Relaxed structures from a DFT study of interstitial H near the interface of orthorhombic Hf0.5Zr0.5O2(100) on amorphous SiO2

They can include metastable forms and reference structures, such as a clean host or a free molecule. Learned potentials proposed many of the starting structures, and made any amorphous part.

A periodic cell (HHf25O174Si37Zr25, charge -1), relaxed in r2SCAN:
262
Lattice="11.3069 0 0 0.0483 11.343 0 0 0 25.8547" pbc="T T T"
O 11.152 10.34 0.005
O 6.727 1.058 0.162
O 7.217 8.873 0.184
O 9.274 1.9 0.259
O 0.207 6.765 0.334
O 2.41 10.983 0.361
O 4.703 3.91 0.465
O 2.617 6.103 0.464
O 4.928 7.876 0.549
Zr 2.461 1.896 0.905
Zr 9.044 4.131 0.92
Hf 0.959 4.932 0.901
Zr 4.636 5.799 0.961
Zr 11.242 8.648 1.131
Hf 3.517 9.396 1.171
Zr 6.826 10.684 1.267
Hf 10.459 0.658 1.431
Hf 5.915 2.714 1.409
Hf 8.165 7.413 1.351
O 8.805 10.743 1.725
O 4.248 1.514 1.766
O 10.842 3.655 1.82
O 6.54 6.079 1.767
O 1.776 8.481 1.863
O 0.952 1.136 2.449
O 7.738 3.299 2.427
O 2.033 3.501 2.393
O 5.34 10.13 2.447
O 9.89 7.932 2.512
O 8.856 5.635 2.555
O 6.502 1.028 2.748
O 3.574 5.659 2.717
O 11.037 10.26 2.669
O 4.017 8.148 2.835
O 0.721 6.056 2.911
O 7.458 8.668 2.925
O 3.003 10.759 3.009
O 9.797 1.602 3.131
O 5.369 3.797 3.128
Zr 4.613 0.531 3.633
Zr 0.284 2.875 3.605
Zr 7.013 5.105 3.622
Zr 2.386 7.287 3.578
Zr 9.265 9.71 3.69
Hf 7.962 1.832 4.021
Hf 3.474 4.106 3.979
Hf 10.287 6.301 3.976
Hf 5.63 8.611 3.982
Hf 1.26 10.902 3.965
O 3.465 1.988 4.441
O 10.324 4.246 4.494
O 5.859 6.553 4.456
O 1.278 8.806 4.496
O 8.092 11.106 4.516
O 0.511 1.304 5.026
O 9.583 8.101 5.022
O 7.321 3.578 5.079
O 2.752 5.828 5.114
O 5.056 10.36 5.054
O 1.686 3.578 5.211
O 8.486 5.845 5.205
O 6.186 1.314 5.331
O 10.718 10.394 5.256
O 4.005 8.08 5.36
O 4.691 4.269 5.72
O 0.188 6.53 5.682
O 6.992 8.845 5.673
O 2.47 11.091 5.717
O 9.172 2.026 5.768
Zr 0.094 8.642 6.242
Zr 2.321 1.824 6.268
Zr 9.116 4.105 6.287
Zr 4.589 6.348 6.296
Zr 6.866 10.907 6.287
Hf 10.383 0.646 6.599
Hf 1.377 5.152 6.635
Hf 8.14 7.443 6.568
Hf 3.659 9.693 6.622
Hf 5.877 2.9 6.657
O 6.451 6.258 7.107
O 1.931 8.57 7.133
O 4.154 1.754 7.177
O 10.966 3.986 7.15
O 8.694 10.854 7.169
O 0.837 1.15 7.597
O 9.903 7.975 7.625
O 7.64 3.455 7.731
O 3.152 5.676 7.697
O 5.421 10.251 7.669
O 8.798 5.71 7.838
O 11.052 10.234 7.819
O 2.012 3.412 7.928
O 4.28 8.005 7.915
O 6.546 1.181 7.979
O 0.759 6.284 8.33
O 7.529 8.581 8.329
O 9.781 1.768 8.429
O 5.253 3.984 8.419
O 3.076 10.841 8.386
Zr 0.191 2.911 8.942
Zr 6.962 5.248 8.913
Zr 2.509 7.456 8.886
Zr 9.231 9.761 8.878
Zr 4.761 0.664 8.961
Hf 1.225 10.857 9.136
Hf 10.223 6.452 9.172
Hf 7.949 1.957 9.35
Hf 3.435 4.071 9.342
Hf 5.717 8.732 9.294
O 5.715 6.633 9.691
O 1.22 8.801 9.651
O 10.316 4.383 9.815
O 3.542 1.998 9.982
O 8.291 11.301 9.968
O 0.645 1.241 10.113
O 9.623 8.184 10.233
O 2.743 5.853 10.264
O 5.17 10.49 10.264
O 7.315 3.734 10.423
O 8.428 6.01 10.407
O 10.724 10.415 10.364
O 6.201 1.488 10.633
O 1.612 3.578 10.622
O 3.91 8.234 10.573
O 11.332 6.578 11.011
O 7.041 8.978 10.953
O 4.672 4.321 11.054
O 2.27 10.864 11.129
O 9.177 2.236 11.154
Zr 0.157 8.703 11.448
Zr 2.199 1.582 11.511
Zr 9.061 4.313 11.502
Zr 4.479 6.432 11.459
Hf 10.019 0.446 11.674
Zr 6.768 10.993 11.68
Hf 8.261 7.591 11.841
Hf 1.253 5.301 11.852
Hf 5.928 3.078 12.111
O 6.412 6.409 12.164
O 1.848 8.259 12.297
Hf 3.378 9.539 12.305
O 10.889 4.024 12.514
O 0.291 1.512 12.62
O 8.494 11.139 12.6
O 3.024 5.842 12.844
O 9.917 8.214 12.887
O 3.502 1.021 12.958
O 8.804 5.841 13.011
O 11.002 10.363 12.955
O 6.114 1.298 13.143
O 5.194 10.413 13.092
O 7.473 3.841 13.242
O 4.641 7.775 13.201
O 1.922 3.312 13.257
Si 0.309 2.907 13.412
O 7.319 8.322 13.54
O 4.564 3.459 13.586
Si 6.133 7.275 13.581
Si 4.819 0.53 13.78
O 0.812 5.886 13.78
Si 10.364 9.307 14.026
Si 7.834 5.184 14.163
O 2.728 9.894 14.176
Si 2.29 6.155 14.332
Si 3.186 3.542 14.381
O 6.51 6.058 14.628
O 0.332 8.743 14.828
O 11.084 2.729 14.876
O 9.228 9.611 15.133
O 2.901 4.913 15.182
O 2.558 7.472 15.204
Si 1.903 8.961 15.186
O 4.777 0.684 15.404
O 2.875 2.37 15.459
O 8.701 4.997 15.51
O 0.397 0.311 15.959
Si 11.107 1.789 16.19
Si 4.106 1.837 16.359
O 9.486 7.36 16.512
O 9.55 1.59 16.57
O 5.066 3.15 16.556
Si 9.225 8.967 16.638
O 1.816 9.581 16.702
Si 9.403 5.765 16.77
O 10.816 5.019 17.062
Si 0.569 10.518 17.141
O 0.582 2.652 17.312
O 7.511 3.014 17.333
O 7.809 9.241 17.415
O 10.484 9.69 17.385
O 3.642 1.373 17.842
Si 6.058 3.526 17.785
Si 8.739 2.133 17.855
Si 11.1 3.813 18.126
O 6.116 5.089 18.223
O 8.643 5.482 18.153
O 0.785 0.034 18.489
O 8.186 0.869 18.672
O 9.767 3.062 18.705
Si 7.112 8.933 18.882
O 5.58 2.622 19.034
Si 7.352 5.799 19.05
O 7.388 7.386 19.167
O 5.513 9.063 19.187
Si 4.228 1.781 19.317
O 0.653 4.338 19.356
O 1.295 6.905 19.709
O 7.83 9.934 19.934
Si 8.504 0.026 20.01
Si 0.375 10.949 19.981
O 4.625 0.447 20.101
O 0.759 9.405 20.058
O 10.116 11.136 20.177
O 3.272 2.618 20.341
Si 1.197 5.435 20.377
O 7.473 5.176 20.527
O 3.226 8.593 20.478
Si 1.666 8.214 20.603
Si 4.844 8.717 20.662
O 2.687 5.08 20.841
O 1.032 0.494 21.108
O 5.109 4.271 21.08
O 8.022 0.912 21.248
Si 3.594 3.871 21.356
O 5.519 7.441 21.357
Si 4.686 0.129 21.694
Si 6.527 4.647 21.735
O 0.283 5.499 21.716
O 5.133 9.929 21.716
O 1.113 7.946 22.112
O 7.236 3.289 22.254
O 3.274 0.384 22.388
Si 7.234 1.693 22.392
Si 1.71 0.681 22.546
O 5.735 1.101 22.452
H 3.711 7.054 22.611
O 6.224 5.658 22.948
Si 0.532 6.626 22.863
O 3.406 3.681 22.962
Si 5.144 6.925 22.983
O 1.41 2.174 23.096
O 10.452 6.787 23.672
O 1.194 10.981 23.662
O 8.046 1.406 23.771
O 5.842 8.18 23.827
O 1.702 6.215 23.898
Si 2.516 2.897 24.076
O 4.312 6.266 24.574
O 3.288 1.758 24.911
Si 2.81 6.899 24.874
Si 10.12 6.46 25.239
O 2.688 8.471 25.197
Si 1.112 11.174 25.25
Si 7.891 1.91 25.269
Si 5.749 8.748 25.301
O 1.869 3.651 25.407
O 10.598 4.777 25.465
O 7.374 3.408 25.643
O 5.161 10.214 25.672
O 0.581 1.303 25.781
O 8.579 5.917 25.772
O 9.604 8.02 25.806

A periodic cell (HHf25O174Si37Zr25, charge +1), relaxed in r2SCAN:
262
Lattice="11.3069 0 0 0.0483 11.343 0 0 0 25.8547" pbc="T T T"
O 9.656 8.085 0.044
O 6.682 1.147 0.1
O 11.249 10.28 0.075
O 9.301 1.958 0.246
O 2.839 6.038 0.189
O 4.896 7.678 0.221
O 7.209 8.837 0.233
O 4.855 4.146 0.401
O 0.294 6.817 0.35
H 9.032 10.072 0.437
O 2.49 10.95 0.371
Zr 2.445 1.868 0.941
Zr 9.099 4.152 0.932
Hf 1.064 4.981 0.922
Hf 3.519 9.287 1.065
O 8.807 10.722 1.132
Zr 6.667 10.738 1.152
Hf 5.904 2.815 1.341
Zr 4.616 5.864 1.31
Zr 11.283 8.617 1.259
Hf 10.507 0.689 1.361
Hf 8.196 7.418 1.428
O 4.274 1.593 1.766
O 10.907 3.667 1.799
O 6.564 6.248 1.88
O 1.844 8.487 1.914
O 5.241 10.078 2.347
O 0.941 1.084 2.438
O 7.669 3.333 2.417
O 2.019 3.418 2.428
O 8.871 5.618 2.58
O 9.881 7.921 2.605
O 6.522 0.962 2.685
O 3.2 5.588 2.687
O 4.141 7.904 2.657
O 10.874 10.297 2.697
O 0.693 6.125 2.923
O 7.479 8.804 2.91
O 9.74 1.594 3.032
O 5.279 4.036 3.002
O 2.983 10.741 3.051
Zr 4.585 0.508 3.614
Zr 0.262 2.845 3.606
Zr 7.05 5.111 3.668
Zr 2.417 7.319 3.654
Hf 5.643 8.592 3.943
Zr 9.258 9.61 3.869
Hf 7.943 1.815 4.002
Hf 3.422 4.076 4.031
Hf 10.314 6.263 4.026
Hf 1.214 10.87 3.98
O 3.49 1.986 4.441
O 10.319 4.216 4.491
O 5.834 6.556 4.47
O 1.189 8.781 4.478
O 8.119 11.114 4.488
O 0.479 1.269 5.01
O 5.074 10.326 5.005
O 7.285 3.551 5.059
O 2.747 5.81 5.142
O 9.581 8.045 5.105
O 1.667 3.545 5.224
O 8.468 5.812 5.226
O 3.934 8.087 5.25
O 6.173 1.29 5.296
O 10.715 10.352 5.319
O 7.02 8.823 5.618
O 9.162 2.005 5.735
O 4.685 4.256 5.71
O 0.192 6.498 5.716
O 2.451 11.069 5.702
Zr 2.297 1.787 6.288
Zr 9.097 4.068 6.314
Zr 4.565 6.35 6.298
Zr 0.089 8.604 6.324
Zr 6.852 10.896 6.28
Hf 10.351 0.63 6.628
Hf 8.107 7.407 6.622
Hf 3.648 9.685 6.614
Hf 5.852 2.872 6.662
Hf 1.367 5.119 6.681
O 6.422 6.222 7.107
O 1.941 8.546 7.121
O 4.132 1.72 7.162
O 10.945 3.965 7.16
O 8.675 10.819 7.159
O 0.82 1.122 7.599
O 5.408 10.231 7.64
O 7.619 3.425 7.719
O 3.151 5.65 7.711
O 9.886 7.94 7.658
O 1.99 3.385 7.94
O 8.771 5.679 7.854
O 4.28 7.98 7.856
O 11.03 10.21 7.852
O 6.526 1.156 7.962
O 0.749 6.268 8.342
O 7.501 8.555 8.314
O 9.756 1.747 8.415
O 5.231 3.93 8.42
O 3.059 10.809 8.368
Zr 6.933 5.209 8.935
Zr 2.513 7.431 8.904
Zr 9.209 9.736 8.906
Zr 4.746 0.642 8.969
Zr 0.173 2.881 8.967
Hf 10.206 6.417 9.2
Hf 1.216 10.824 9.164
Hf 5.696 8.702 9.298
Hf 7.925 1.924 9.363
Hf 3.419 4.037 9.367
O 1.201 8.765 9.647
O 5.685 6.604 9.68
O 10.302 4.352 9.824
O 3.516 1.962 9.983
O 8.261 11.272 9.952
O 0.616 1.212 10.123
O 9.599 8.156 10.242
O 2.717 5.825 10.272
O 5.15 10.463 10.25
O 7.296 3.701 10.422
O 8.405 5.977 10.413
O 10.704 10.383 10.381
O 3.889 8.206 10.542
O 6.177 1.457 10.63
O 1.597 3.544 10.635
O 7.021 8.948 10.934
O 11.304 6.546 11.028
O 9.162 2.202 11.146
O 4.657 4.298 11.055
O 2.249 10.835 11.129
Zr 2.176 1.554 11.534
Zr 9.038 4.282 11.515
Zr 4.447 6.407 11.467
Zr 0.137 8.669 11.466
Hf 10.013 0.418 11.693
Zr 6.743 10.961 11.69
Hf 1.228 5.268 11.876
Hf 8.239 7.566 11.851
Hf 5.901 3.048 12.133
O 6.381 6.393 12.161
O 1.839 8.222 12.287
Hf 3.356 9.515 12.33
O 10.862 3.991 12.531
O 0.274 1.485 12.636
O 8.472 11.107 12.589
O 3.007 5.808 12.855
O 9.891 8.196 12.895
O 3.48 0.981 12.966
O 8.777 5.819 13.007
O 10.988 10.336 12.965
O 6.093 1.268 13.147
O 5.177 10.387 13.101
O 7.448 3.821 13.242
O 4.612 7.763 13.189
O 1.894 3.282 13.276
Si 0.28 2.877 13.44
O 7.288 8.311 13.531
O 4.528 3.418 13.588
Si 6.104 7.26 13.579
Si 4.801 0.503 13.797
O 0.794 5.856 13.793
Si 10.34 9.287 14.04
Si 7.809 5.168 14.164
O 2.698 9.867 14.18
Si 2.274 6.121 14.348
Si 3.157 3.504 14.403
O 6.484 6.043 14.624
O 0.311 8.709 14.827
O 11.049 2.692 14.9
O 9.208 9.613 15.145
O 2.882 4.879 15.197
O 2.547 7.444 15.205
Si 1.878 8.925 15.193
O 4.758 0.667 15.419
O 2.84 2.329 15.476
O 8.69 4.984 15.498
O 0.361 0.285 15.995
Si 11.054 1.756 16.22
Si 4.084 1.82 16.376
O 9.52 7.354 16.447
O 5.018 3.158 16.532
O 9.493 1.56 16.593
Si 9.217 8.943 16.641
Si 9.405 5.77 16.737
O 1.797 9.541 16.706
O 10.792 4.997 17.064
Si 0.56 10.482 17.161
O 7.465 3.074 17.28
O 0.52 2.612 17.354
O 7.791 9.142 17.436
O 10.462 9.673 17.405
Si 6.013 3.59 17.734
Si 8.654 2.158 17.835
O 3.664 1.38 17.882
Si 11.041 3.795 18.14
O 6.079 5.166 18.132
O 8.62 5.582 18.121
O 0.893 11.296 18.522
O 8.01 0.932 18.654
O 9.678 3.082 18.698
Si 7.062 8.915 18.898
O 5.544 2.761 19.04
Si 7.313 5.812 19.004
O 5.443 9.063 19.169
Si 4.245 1.85 19.342
O 7.285 7.381 19.315
O 0.587 4.317 19.381
O 1.208 6.901 19.7
O 7.771 9.958 19.913
Si 8.414 0.071 19.956
Si 0.285 10.948 19.978
O 10.043 11.287 20.035
O 4.729 0.55 20.147
O 0.482 9.368 20.128
O 3.267 2.659 20.373
O 7.442 5.051 20.419
Si 1.093 5.438 20.392
O 3.039 8.737 20.358
Si 1.512 8.236 20.572
Si 4.645 8.789 20.577
O 2.564 5.096 20.931
O 0.948 0.442 21.147
O 7.964 0.896 21.248
O 5.029 4.396 21.16
O 5.123 7.428 21.327
Si 3.529 3.913 21.402
Si 4.678 0.15 21.718
Si 6.53 4.613 21.673
O 0.127 5.544 21.697
O 5.013 9.915 21.688
O 1.109 7.934 22.121
O 7.134 3.245 22.257
O 3.249 0.441 22.356
Si 7.213 1.652 22.42
Si 1.678 0.659 22.551
O 5.749 0.994 22.586
O 6.443 5.759 22.822
Si 0.43 6.646 22.849
Si 5.408 7.005 22.864
O 3.365 3.678 23.007
O 1.381 2.133 23.156
O 4.04 6.684 23.658
O 10.383 6.863 23.706
O 6.13 8.204 23.716
O 1.242 10.915 23.672
O 8.101 1.431 23.767
O 1.562 6.2 23.906
Si 2.501 2.866 24.113
Si 2.786 6.954 24.673
O 3.32 1.766 24.957
O 2.615 8.488 25.169
Si 5.845 8.663 25.213
Si 7.915 1.964 25.252
Si 10.165 6.513 25.283
Si 1.186 11.099 25.255
O 1.86 3.604 25.47
O 10.657 4.846 25.515
O 7.429 3.468 25.624
O 5.196 10.122 25.573
O 0.62 1.238 25.754
O 8.627 5.969 25.824

A periodic cell (HHf25O174Si37Zr25, charge -1), relaxed in r2SCAN:
262
Lattice="11.3069 0 0 0.0483 11.343 0 0 0 25.8547" pbc="T T T"
O 9.671 7.961 0.025
O 11.188 10.235 0.044
O 6.406 1.15 0.121
O 2.85 5.991 0.157
O 4.912 7.627 0.215
O 0.324 6.746 0.317
O 7.229 8.799 0.292
O 9.305 1.875 0.38
O 4.877 4.139 0.371
O 2.444 10.909 0.375
Zr 9.075 4.037 0.89
Hf 1.062 4.945 0.949
Zr 2.414 1.823 0.951
Hf 3.573 9.302 1.07
Zr 6.869 10.776 1.131
Zr 11.3 8.57 1.198
Hf 5.928 2.804 1.318
Zr 4.625 5.832 1.298
Hf 10.452 0.566 1.448
Hf 8.225 7.366 1.418
O 4.225 1.622 1.8
O 10.903 3.664 1.828
O 6.579 6.171 1.851
O 1.874 8.425 1.883
O 8.78 10.685 1.854
O 2.015 3.394 2.445
O 5.383 10.072 2.355
O 0.935 1.062 2.457
O 7.685 3.33 2.458
O 8.888 5.6 2.59
O 9.928 7.905 2.571
O 6.514 1.025 2.706
O 3.184 5.573 2.664
O 4.17 7.907 2.66
O 11.053 10.197 2.7
O 0.694 6.111 2.938
O 5.271 4.048 3.009
O 3.034 10.693 3.014
O 9.792 1.588 3.136
O 7.517 8.538 3.054
Zr 4.632 0.5 3.573
Zr 0.248 2.836 3.608
Zr 7.06 5.112 3.643
Zr 2.426 7.315 3.618
Zr 9.255 9.677 3.727
Hf 5.664 8.587 3.941
Hf 7.947 1.808 4.015
Hf 3.429 4.057 4.009
Hf 10.295 6.286 4.007
Hf 1.27 10.864 3.972
O 3.497 1.956 4.457
O 10.325 4.222 4.522
O 5.806 6.52 4.479
O 1.249 8.778 4.505
O 8.084 11.09 4.547
O 0.512 1.262 5.032
O 5.069 10.332 5.018
O 7.291 3.549 5.075
O 2.755 5.798 5.129
O 9.577 8.068 5.079
O 1.676 3.538 5.238
O 8.464 5.817 5.23
O 6.174 1.293 5.321
O 3.938 8.076 5.26
O 10.714 10.367 5.276
O 4.674 4.234 5.726
O 0.187 6.504 5.724
O 6.951 8.804 5.702
O 2.468 11.058 5.722
O 9.164 2.005 5.772
Zr 2.313 1.784 6.275
Zr 9.107 4.074 6.299
Zr 4.578 6.338 6.27
Zr 0.077 8.615 6.268
Zr 6.852 10.885 6.283
Hf 10.37 0.619 6.602
Hf 8.125 7.418 6.589
Hf 3.66 9.667 6.602
Hf 5.861 2.872 6.658
Hf 1.369 5.121 6.655
O 6.431 6.217 7.114
O 1.933 8.545 7.134
O 4.142 1.723 7.188
O 10.952 3.963 7.172
O 8.68 10.825 7.182
O 0.824 1.122 7.604
O 7.625 3.428 7.736
O 3.148 5.647 7.707
O 9.892 7.95 7.657
O 5.402 10.229 7.666
O 11.042 10.208 7.831
O 1.998 3.381 7.947
O 8.784 5.683 7.851
O 4.285 7.974 7.868
O 6.534 1.152 7.984
O 7.515 8.552 8.345
O 9.766 1.743 8.438
O 5.238 3.943 8.433
O 0.753 6.257 8.352
O 3.065 10.81 8.382
Zr 6.939 5.222 8.914
Zr 2.506 7.431 8.878
Zr 9.219 9.739 8.887
Zr 4.744 0.639 8.963
Zr 0.176 2.883 8.952
Hf 1.218 10.827 9.142
Hf 10.21 6.428 9.183
Hf 3.421 4.047 9.347
Hf 5.7 8.708 9.29
Hf 7.931 1.932 9.354
O 5.688 6.61 9.692
O 1.207 8.768 9.656
O 10.303 4.359 9.826
O 3.528 1.97 9.996
O 8.283 11.28 9.985
O 0.632 1.212 10.119
O 9.605 8.161 10.248
O 2.723 5.83 10.272
O 5.155 10.466 10.267
O 7.295 3.709 10.429
O 8.406 5.988 10.408
O 10.712 10.387 10.368
O 6.186 1.463 10.644
O 1.595 3.55 10.638
O 3.888 8.213 10.557
O 11.309 6.555 11.028
O 7.016 8.955 10.958
O 4.654 4.303 11.064
O 2.259 10.837 11.133
O 9.161 2.216 11.157
Zr 2.178 1.559 11.519
Zr 9.042 4.291 11.499
Zr 4.454 6.412 11.459
Zr 0.14 8.677 11.453
Hf 9.993 0.422 11.67
Zr 6.746 10.969 11.691
Hf 8.241 7.572 11.841
Hf 1.233 5.274 11.859
Hf 5.904 3.054 12.115
O 6.388 6.393 12.166
O 1.833 8.237 12.307
Hf 3.358 9.517 12.314
O 10.864 4.005 12.524
O 0.265 1.49 12.624
O 8.473 11.119 12.61
O 3.004 5.82 12.853
O 9.89 8.203 12.895
O 3.471 0.994 12.977
O 8.78 5.824 13.004
O 10.987 10.348 12.953
O 5.17 10.393 13.108
O 6.087 1.278 13.156
O 7.445 3.822 13.245
O 4.617 7.76 13.199
O 1.892 3.287 13.275
Si 0.278 2.883 13.418
O 7.296 8.306 13.546
O 4.531 3.427 13.593
Si 6.11 7.26 13.58
Si 4.793 0.511 13.795
O 0.789 5.864 13.788
Si 10.335 9.305 14.023
Si 7.809 5.17 14.151
O 2.704 9.874 14.186
Si 2.266 6.133 14.338
Si 3.156 3.516 14.393
O 6.487 6.041 14.629
O 0.297 8.736 14.834
O 11.044 2.704 14.882
O 9.201 9.638 15.13
O 2.877 4.892 15.191
O 2.525 7.452 15.213
Si 1.87 8.941 15.189
O 4.749 0.67 15.423
O 2.838 2.349 15.48
O 8.693 4.99 15.489
O 0.354 0.3 15.985
Si 11.056 1.776 16.202
Si 4.08 1.829 16.373
O 9.492 7.376 16.443
O 5.029 3.156 16.527
O 9.498 1.586 16.588
Si 9.195 8.97 16.621
Si 9.398 5.787 16.722
O 1.779 9.559 16.709
O 10.794 5.03 17.054
Si 0.539 10.501 17.155
O 0.528 2.64 17.326
O 7.473 3.082 17.297
O 7.763 9.185 17.406
O 10.438 9.694 17.397
Si 6.014 3.593 17.733
Si 8.672 2.174 17.842
O 3.66 1.399 17.884
Si 11.057 3.822 18.12
O 6.07 5.175 18.106
O 8.613 5.586 18.104
O 0.844 11.334 18.513
O 8.049 0.939 18.658
O 9.702 3.105 18.691
Si 7.042 8.945 18.873
O 5.543 2.771 19.041
Si 7.301 5.833 18.974
O 7.272 7.405 19.249
O 5.429 9.089 19.174
Si 4.242 1.862 19.349
O 0.625 4.341 19.345
O 1.253 6.913 19.694
O 7.768 9.966 19.892
Si 8.408 0.079 19.977
Si 0.281 10.956 19.984
O 4.716 0.556 20.146
O 0.517 9.377 20.082
O 10.034 11.266 20.088
O 3.271 2.672 20.38
O 7.425 5.101 20.395
Si 1.115 5.449 20.381
O 3.057 8.747 20.417
Si 1.522 8.246 20.584
Si 4.667 8.813 20.609
O 2.571 5.097 20.943
O 0.953 0.441 21.148
O 7.913 0.898 21.243
O 5.022 4.424 21.161
O 5.175 7.46 21.342
Si 3.534 3.917 21.427
Si 4.678 0.179 21.73
Si 6.53 4.643 21.657
O 0.127 5.545 21.661
O 5.054 9.95 21.699
O 1.046 7.948 22.108
O 7.153 3.272 22.174
O 3.235 0.42 22.349
Si 7.206 1.694 22.433
Si 1.667 0.651 22.57
O 5.718 1.069 22.577
O 6.466 5.77 22.817
Si 0.424 6.627 22.843
Si 5.439 7.024 22.89
O 3.368 3.658 23.022
O 1.375 2.136 23.146
O 4.056 6.688 23.637
O 8.096 1.509 23.741
O 10.375 6.774 23.695
O 1.218 10.913 23.677
O 6.173 8.196 23.751
O 1.595 6.198 23.852
Si 2.496 2.841 24.131
Si 2.801 6.939 24.673
O 3.287 1.71 24.95
O 2.625 8.467 25.166
Si 7.918 1.578 25.341
Si 10.161 6.415 25.282
Si 5.873 8.646 25.26
Si 1.13 11.078 25.27
O 1.862 3.571 25.484
O 10.67 4.769 25.507
H 8.258 11.331 25.456
O 5.183 10.072 25.584
O 7.469 3.229 25.687
O 0.573 1.199 25.787
O 8.612 5.868 25.808
